Relaxed surfaces of Ta2SiGe3 (P3112)

Miller indices refer to the conventional cell with roughly a = 4.9 Å, c = 13.4 Å. A slab's termination, or an adsorbate's site, needn't be the most stable one. Unless it was free, the lattice is the bulk crystal's, which may come from another functional.

A (11-22) slab (45 Ge, 15 Si and 30 Ta atoms), relaxed in r2SCAN:
90
Lattice="8.5249 0 0 0 14.2747 0 0 0 24.9731" pbc="T T F"
Ge 0.675 6.645 7.394
Ge 5.081 13.832 7.376
Ge 3.643 6.832 7.47
Ge 1.566 2.237 7.646
Ge 6.917 2.055 7.655
Ge 2.589 9.225 7.677
Si 7.912 13.954 7.701
Ta 6.422 6.74 7.77
Si 5.868 9.304 7.843
Ta 2.147 13.895 7.788
Ta 4.217 1.956 7.987
Ge 4.866 4.582 7.979
Ta 8.465 9.15 8.005
Ge 0.61 11.729 7.973
Ge 3.57 11.741 8.061
Si 7.783 4.66 8.233
Ta 2.126 4.695 8.362
Ta 6.407 11.788 8.354
Ge 4.885 7.56 9.715
Ge 0.684 0.478 9.77
Ta 2.14 7.559 9.823
Si 3.61 0.417 9.896
Ta 6.402 0.433 9.851
Ge 7.858 7.56 9.916
Ge 5.643 2.984 10.054
Ta 8.463 2.997 10.096
Si 1.379 10.097 10.068
Ta 4.227 10.125 10.08
Ge 2.869 2.91 10.163
Ge 7.136 10.061 10.211
Si 3.61 5.415 10.463
Ta 2.152 12.596 10.497
Ge 7.886 12.568 10.479
Ge 0.705 5.475 10.597
Ta 6.39 5.48 10.568
Ge 4.958 12.605 10.57
Ta 2.149 1.273 12.136
Ge 4.975 1.289 12.09
Si 7.847 1.298 12.109
Ge 0.726 8.426 12.087
Ge 3.594 8.433 12.107
Ta 6.419 8.418 12.169
Ge 1.389 3.793 12.487
Ta 4.233 3.793 12.487
Ge 7.136 3.793 12.487
Ta 0.003 10.931 12.487
Ge 2.862 10.931 12.487
Si 5.644 10.931 12.487
Ta 2.149 6.314 12.837
Ta 6.419 13.443 12.804
Ge 4.975 6.298 12.883
Si 7.847 6.289 12.864
Ge 0.726 13.435 12.886
Ge 3.594 13.428 12.866
Ge 0.705 2.112 14.377
Ta 6.39 2.107 14.405
Ge 4.958 9.256 14.403
Si 3.61 2.172 14.51
Ta 2.152 9.266 14.476
Ge 7.886 9.293 14.494
Ge 2.869 4.677 14.81
Ge 7.136 11.801 14.762
Ge 5.643 4.602 14.92
Ta 8.463 4.59 14.877
Ta 4.227 11.736 14.893
Si 1.379 11.765 14.905
Ta 2.14 0.028 15.15
Ge 7.858 0.027 15.057
Si 3.61 7.169 15.077
Ta 6.402 7.154 15.122
Ge 0.684 7.109 15.203
Ge 4.885 0.026 15.258
Ta 2.126 2.891 16.611
Ta 6.407 10.073 16.62
Si 7.783 2.927 16.74
Ge 3.57 10.12 16.912
Ge 4.866 3.005 16.994
Ta 4.217 5.63 16.986
Ge 0.61 10.133 17
Ta 8.465 12.711 16.969
Si 5.868 12.557 17.13
Ta 6.422 0.846 17.203
Ta 2.147 7.966 17.185
Ge 1.566 5.35 17.327
Ge 6.917 5.532 17.318
Si 7.912 7.907 17.272
Ge 2.589 12.637 17.296
Ge 3.643 0.755 17.503
Ge 0.675 0.942 17.58
Ge 5.081 8.029 17.597

A (2-1-12) slab (45 Ge, 15 Si and 30 Ta atoms), relaxed in r2SCAN:
90
Lattice="8.5249 0 0 0 14.2747 0 0 0 24.9807" pbc="T T F"
Ge 3.522 10.934 7.377
Ge 4.909 3.657 7.515
Ge 0.633 10.795 7.485
Ge 5.954 1.294 7.605
Si 7.783 3.766 7.57
Ge 2.696 1.151 7.716
Ge 6.925 8.278 7.682
Ta 6.408 10.887 7.742
Ta 2.101 3.736 7.788
Si 1.683 8.441 7.834
Ge 3.652 5.894 7.931
Ta 0.05 1.323 7.988
Ta 4.286 8.473 7.992
Ge 0.694 5.881 8.085
Ge 5.016 13.004 8.131
Si 7.958 12.982 8.159
Ta 6.405 5.826 8.375
Ta 2.13 12.934 8.385
Si 3.619 2.904 9.698
Ge 7.861 10.021 9.721
Ta 2.14 10.093 9.842
Ge 0.653 2.906 9.925
Ta 6.366 2.911 9.855
Ge 4.922 10.071 9.887
Ta 4.27 0.35 10.084
Ge 7.121 0.376 10.078
Ta 0.016 7.485 10.092
Ge 2.89 7.497 10.089
Ge 1.398 0.425 10.198
Si 5.632 7.57 10.175
Ge 4.892 5.057 10.463
Ge 0.64 12.183 10.507
Ta 2.112 5.006 10.554
Ge 7.812 5.008 10.59
Ta 6.385 12.143 10.57
Si 3.573 12.151 10.588
Ge 4.922 2.05 12.107
Si 7.801 2.067 12.097
Ge 0.669 9.178 12.109
Ge 3.537 9.189 12.099
Ta 6.378 9.215 12.125
Ta 2.111 2.07 12.158
Si 1.37 6.688 12.49
Ta 4.262 6.688 12.49
Ge 7.114 6.688 12.49
Ge 2.882 13.825 12.49
Ge 5.65 13.825 12.49
Ta 8.497 13.825 12.49
Ta 2.111 11.306 12.823
Ge 0.669 4.198 12.871
Ge 3.537 4.187 12.881
Ta 6.378 4.161 12.856
Ge 4.922 11.327 12.874
Si 7.801 11.309 12.883
Si 3.573 1.225 14.393
Ta 6.385 1.233 14.41
Ta 2.112 8.371 14.427
Ge 7.812 8.368 14.391
Ge 0.64 1.193 14.474
Ge 4.892 8.319 14.518
Si 5.632 5.806 14.806
Ge 1.398 12.951 14.783
Ta 0.016 5.891 14.888
Ge 2.89 5.879 14.891
Ta 4.27 13.026 14.896
Ge 7.121 13.001 14.903
Ta 2.14 3.283 15.139
Ge 4.922 3.305 15.094
Ge 0.653 10.47 15.056
Ta 6.366 10.465 15.125
Ge 7.861 3.355 15.26
Si 3.619 10.472 15.283
Ta 2.13 0.442 16.596
Ta 6.405 7.55 16.606
Si 7.958 0.394 16.822
Ge 5.016 0.372 16.85
Ge 0.694 7.496 16.896
Ta 4.286 4.903 16.989
Ge 3.652 7.482 17.049
Ta 0.05 12.053 16.993
Si 1.683 4.935 17.147
Ta 6.408 2.489 17.239
Ta 2.101 9.64 17.193
Ge 6.925 5.098 17.298
Ge 2.696 12.226 17.265
Si 7.783 9.611 17.411
Ge 5.954 12.083 17.376
Ge 0.633 2.581 17.496
Ge 4.909 9.719 17.466
Ge 3.522 2.442 17.604

A (0001) slab (9 Ge, 3 Si and 6 Ta atoms), relaxed in r2SCAN with the first 6 atoms held:
18
Lattice="4.9218 0 0 -2.4609 4.2624 0 0 0 26.0661" pbc="T T F"
Ge 3.72 0.694 11.916
Ta 1.233 2.13 11.916
Si -1.268 3.574 11.916
Ge 1.197 0.691 14.15
Ta -1.211 2.142 14.15
Ge 1.261 3.57 14.15
Ge 1.787 0.459 6.951
Si 1.297 3.368 7.459
Ta -1.201 2.175 7.555
Ge 0.071 1.32 9.598
Ge 2.477 2.866 9.689
Ta -0.007 4.22 9.713
Si -0.025 1.351 16.386
Ta -0.012 4.258 16.371
Ge 2.523 2.919 16.453
Ta 1.195 2.11 18.463
Ge 3.748 0.858 18.686
Ge -0.77 3.8 19.087

A (11-20) slab (45 Ge, 15 Si and 30 Ta atoms), relaxed in r2SCAN:
90
Lattice="8.5249 0 0 0 13.3994 0 0 0 27.2799" pbc="T T F"
Ge 4.893 6.68 7.409
Ge 7.935 6.787 7.511
Ge 0.612 4.395 7.553
Si 3.603 4.498 7.569
Ta 6.371 4.596 7.819
Ta 2.164 6.587 7.794
Ge 1.705 2.211 8.463
Ge 6.844 8.955 8.543
Ge 6.975 2.141 8.624
Si 1.579 8.967 8.743
Ta 4.335 2.34 8.822
Ta 4.175 8.811 8.836
Ge 4.878 11.222 9.663
Ge 7.786 11.203 9.748
Ge 0.802 13.382 9.798
Si 7.914 4.408 9.893
Ge 0.6 6.728 9.906
Si 3.661 13.382 9.86
Ta 2.111 4.511 9.986
Ta 6.396 6.642 9.96
Ta 2.153 11.146 10.028
Ta 6.378 0.015 10.055
Ge 4.927 4.484 10.106
Ge 3.578 6.671 10.095
Ta 0.016 2.154 11.115
Ge 2.859 2.196 11.101
Si 5.636 8.984 11.082
Ta 8.476 9.006 11.111
Ge 5.681 2.271 11.205
Ge 2.846 8.895 11.219
Ge 4.933 0.003 12.313
Ge 3.6 11.159 12.29
Ta 2.123 0.011 12.422
Ge 0.667 4.447 12.444
Si 3.562 4.462 12.434
Ge 4.974 6.714 12.433
Ge 0.675 11.187 12.392
Ta 6.411 11.154 12.371
Si 7.839 13.383 12.401
Ta 6.39 4.485 12.482
Ta 2.143 6.678 12.503
Ge 7.845 6.724 12.45
Ge 1.391 2.233 13.64
Ta 4.237 2.233 13.64
Ge 7.168 2.233 13.64
Si 1.35 8.933 13.64
Ta 4.264 8.933 13.64
Ge 7.116 8.933 13.64
Ge 0.667 0.02 14.836
Si 3.562 0.004 14.846
Ge 7.845 11.141 14.83
Ta 2.143 11.188 14.776
Ge 4.974 11.152 14.847
Ta 6.39 13.381 14.798
Ta 2.123 4.456 14.858
Si 7.839 4.483 14.879
Ge 0.675 6.679 14.888
Ta 6.411 6.712 14.909
Ge 4.933 4.463 14.967
Ge 3.6 6.706 14.99
Ge 5.681 2.195 16.075
Ge 2.846 8.971 16.06
Ta 0.016 2.313 16.165
Ge 2.859 2.27 16.179
Si 5.636 8.882 16.198
Ta 8.476 8.859 16.169
Ta 6.378 4.452 17.225
Ge 3.578 11.195 17.185
Ge 4.927 13.382 17.174
Ta 2.153 6.72 17.252
Ta 6.396 11.224 17.319
Ta 2.111 13.355 17.294
Si 7.914 0.058 17.387
Si 3.661 4.484 17.419
Ge 0.6 11.137 17.374
Ge 0.802 4.484 17.482
Ge 7.786 6.663 17.532
Ge 4.878 6.644 17.617
Ta 4.175 9.054 18.444
Ta 4.335 2.126 18.458
Si 1.579 8.898 18.537
Ge 6.975 2.326 18.656
Ge 6.844 8.911 18.737
Ge 1.705 2.256 18.817
Ta 2.164 11.279 19.486
Ta 6.371 13.27 19.461
Ge 0.612 0.072 19.727
Si 3.603 13.368 19.711
Ge 7.935 11.079 19.769
Ge 4.893 11.186 19.871

A (10-12) slab (27 Ge, 9 Si and 18 Ta atoms), relaxed in r2SCAN with the first 22 atoms held:
54
Lattice="4.9218 0 0 0 15.8813 0 0 0 25.7236" pbc="T T F"
Si 1.193 7.167 11.046
Ge 3.661 15.106 11.05
Ge 3.663 1.853 11.079
Ge 1.197 9.792 11.081
Ge 2.461 4.108 11.694
Si 0 12.045 11.701
Si 1.268 1.111 12.245
Ge 3.722 9.049 12.249
Ta 3.693 6.392 12.264
Ta 1.211 14.339 12.254
Ta 0 3.353 12.881
Ta 2.461 11.307 12.861
Ta 3.689 0.336 13.463
Ge 1.259 5.621 13.476
Ta 1.249 8.283 13.453
Ge 3.725 13.56 13.479
Ge 2.461 2.623 14.029
Ge 0 10.56 14.033
Si 3.654 4.879 14.643
Ge 1.2 12.818 14.646
Ge 3.658 7.504 14.677
Ge 1.202 15.446 14.675
Ge 1.314 0.836 7.506
Si 3.825 8.758 7.664
Ge 0.039 6.312 7.984
Si 2.498 14.315 8.189
Ge 0.991 11.291 8.499
Ta 3.778 0.792 8.705
Si 3.464 3.348 8.668
Ta 1.361 8.709 8.726
Ta 2.454 5.663 9.329
Ta 0.019 13.597 9.321
Ta 1.195 2.596 9.924
Ge 3.795 7.838 9.923
Ta 3.672 10.535 9.938
Ge 1.287 15.829 9.902
Ge 4.921 4.894 10.298
Ge 2.441 12.789 10.32
Ge 4.918 1.853 15.426
Si 2.461 9.789 15.413
Ta 1.175 4.152 15.777
Ta 3.643 12.076 15.808
Si 3.797 14.739 15.832
Ge 1.321 6.82 15.86
Ta 2.495 1.024 16.411
Ta 0.018 9.024 16.387
Ta 3.821 5.922 16.985
Ta 1.356 13.906 16.991
Ge 1.05 11.311 17.149
Ge 3.425 3.373 17.187
Ge 0.035 0.387 17.684
Ge 2.544 8.411 17.669
Ge 1.365 5.856 18.211
Ge 3.801 13.833 18.173

A (11-21) slab (45 Ge, 15 Si and 30 Ta atoms), relaxed in r2SCAN with the first 36 atoms held:
90
Lattice="8.5249 0 0 -4.2624 13.6235 0 0 0 26.6271" pbc="T T F"
Ge 1.386 3.086 11.081
Ta 4.24 3.086 11.081
Ge 7.143 3.086 11.081
Ta -2.12 7.704 11.503
Ge 0.691 7.695 11.451
Ge 3.57 7.706 11.514
Si -0.689 5.498 11.85
Ta 2.13 5.505 11.89
Ge 4.956 5.51 11.916
Si -2.885 10.12 12.291
Ta 0.002 10.12 12.291
Ge 2.875 10.12 12.291
Ge 0.694 1.106 12.666
Si 3.574 1.118 12.731
Ta 6.392 1.111 12.692
Ta -2.12 12.535 13.079
Ge 0.691 12.544 13.131
Ge 3.57 12.533 13.068
Ta -0.022 3.53 13.501
Ge 2.88 3.53 13.501
Ge 5.648 3.53 13.501
Ta 2.142 8.149 13.923
Ge 4.953 8.139 13.871
Ge -0.693 8.151 13.934
Si 3.574 5.942 14.271
Ta 6.392 5.949 14.31
Ge 0.694 5.954 14.336
Ge -1.388 10.564 14.711
Si 1.377 10.564 14.711
Ta 4.265 10.564 14.711
Ta 2.13 1.555 15.113
Ge 4.956 1.551 15.086
Si 7.836 1.563 15.152
Ge -0.693 12.977 15.488
Ta 2.142 12.979 15.499
Ge -3.571 12.989 15.551
Ge 2.601 9.136 7.458
Ta 0.011 9.258 7.625
Si -2.543 9.378 7.563
Ge 0.823 0.26 7.759
Ge 0.663 11.708 8.045
Si 3.697 0.325 8.08
Ge 3.622 11.669 8.102
Ta 6.467 0.222 8.167
Ta -2.078 11.761 8.399
Ge 2.681 2.649 8.483
Ge 5.856 2.782 8.487
Ta -0.019 2.511 8.789
Ge -0.653 7.143 8.884
Ge 4.924 7.156 8.893
Ta 2.149 7.24 9.242
Ge 0.675 5.018 9.255
Si 3.545 5.05 9.485
Ta 6.381 5.087 9.596
Ta 4.271 9.64 9.735
Si 1.38 9.724 9.808
Ge -1.36 9.611 9.873
Ta 2.161 0.664 10.342
Ge 4.967 0.705 10.262
Si 7.891 0.647 10.376
Ge -0.639 12.072 10.618
Ta 2.173 12.11 10.632
Ge -3.554 12.069 10.673
Ge 7.141 3.998 15.93
Ge 1.386 3.928 16.036
Ta 4.215 3.912 15.995
Ge 0.676 8.59 16.284
Ta -2.118 8.551 16.369
Ge 3.63 8.632 16.377
Si -0.661 6.406 16.63
Ge 4.919 6.338 16.741
Ta 2.128 6.431 16.707
Ta -0.002 11.003 17.109
Si -2.706 10.962 17.283
Ge 2.729 11.098 17.318
Ta 6.386 1.95 17.395
Si 3.534 1.954 17.559
Ta -2.113 13.471 17.69
Ge 0.626 2.012 17.792
Ge 3.654 13.395 17.973
Ge 0.685 13.453 18.018
Ta -0.069 4.555 18.243
Ge 5.812 4.265 18.5
Ge 2.653 4.439 18.535
Ta 2.145 8.844 18.548
Ta -2.104 6.864 18.838
Ge -0.67 9.059 18.834
Ge 4.883 9.076 18.785
Si 3.684 6.783 18.958
Ge 0.712 6.838 19.253

A (2-1-11) slab (45 Ge, 15 Si and 30 Ta atoms), relaxed in r2SCAN with the first 36 atoms held:
90
Lattice="8.5249 0 0 4.2624 13.6235 0 0 0 26.6358" pbc="T T F"
Ge 7.832 10.766 11.088
Ta 10.667 10.764 11.099
Ge 4.953 10.754 11.151
Ta 6.392 12.957 11.519
Ge 9.219 12.962 11.493
Si 12.099 12.95 11.558
Ge 2.875 8.341 11.924
Si 5.64 8.341 11.924
Ta 8.527 8.341 11.924
Si 3.574 3.733 12.291
Ta 6.392 3.726 12.33
Ge 9.219 3.721 12.356
Ta 2.142 5.919 12.75
Ge 4.953 5.929 12.698
Ge 7.832 5.917 12.761
Ge 1.386 1.307 13.135
Ta 4.24 1.307 13.135
Ge 7.143 1.307 13.135
Ge 3.57 10.321 13.508
Ta 6.405 10.319 13.519
Ge 9.216 10.31 13.571
Ge 4.956 12.517 13.913
Ta 10.655 12.513 13.939
Si 7.836 12.505 13.979
Ta 4.265 7.897 14.345
Ge 7.137 7.897 14.345
Si 9.902 7.897 14.345
Si 7.836 3.288 14.711
Ta 2.13 3.281 14.75
Ge 4.956 3.276 14.777
Ge 9.216 5.484 15.119
Ge 3.57 5.473 15.182
Ta 6.405 5.475 15.17
Ge 2.88 0.863 15.555
Ge 5.648 0.863 15.555
Ta 8.503 0.863 15.555
Ge 9.158 4.516 7.508
Si 3.598 4.633 7.543
Ta 6.378 4.655 7.793
Ge 4.919 6.814 7.804
Ge 7.954 6.825 7.823
Ge 1.697 2.206 8.051
Ta 2.164 6.654 8.113
Ge 6.972 2.085 8.171
Ta 4.334 2.283 8.39
Ge 3.542 11.195 8.606
Ge 9.156 11.155 8.65
Ta 6.417 11.283 8.937
Ge 5.007 13.406 8.971
Si 7.965 13.385 8.996
Ta 10.669 13.359 9.247
Ge 6.985 8.749 9.282
Si 10.07 8.872 9.362
Ta 4.239 8.775 9.528
Si 7.91 4.133 9.823
Ta 2.126 4.207 9.934
Ge 4.934 4.173 10.023
Ge 9.153 6.399 10.243
Ta 6.405 6.336 10.288
Ge 3.587 6.364 10.369
Ge 2.865 1.718 10.609
Ta 8.524 1.692 10.638
Ge 5.664 1.773 10.719
Ge 7.823 9.848 15.948
Ge 4.905 9.849 16.038
Ta 10.635 9.901 15.951
Ge 9.17 12.064 16.244
Ta 6.362 12.063 16.298
Si 12.13 12.091 16.439
Si 5.63 7.383 16.811
Ge 2.899 7.523 16.788
Ta 8.519 7.424 16.892
Ta 6.399 2.854 17.038
Si 3.65 2.819 17.233
Ge 9.271 2.783 17.271
Ta 2.147 4.998 17.394
Ge 4.898 4.914 17.731
Ge 7.821 4.974 17.716
Ta 4.299 0.343 17.855
Ge 6.948 0.519 18.107
Ge 1.687 0.431 18.215
Ta 6.39 9.508 18.224
Ge 9.178 9.453 18.527
Ta 10.596 11.611 18.476
Ge 3.629 9.489 18.628
Si 7.786 11.636 18.695
Ge 4.888 11.762 18.728
Si 10.24 6.949 19.032
Ta 4.253 7.021 19.019
Ge 6.863 7.126 19.222
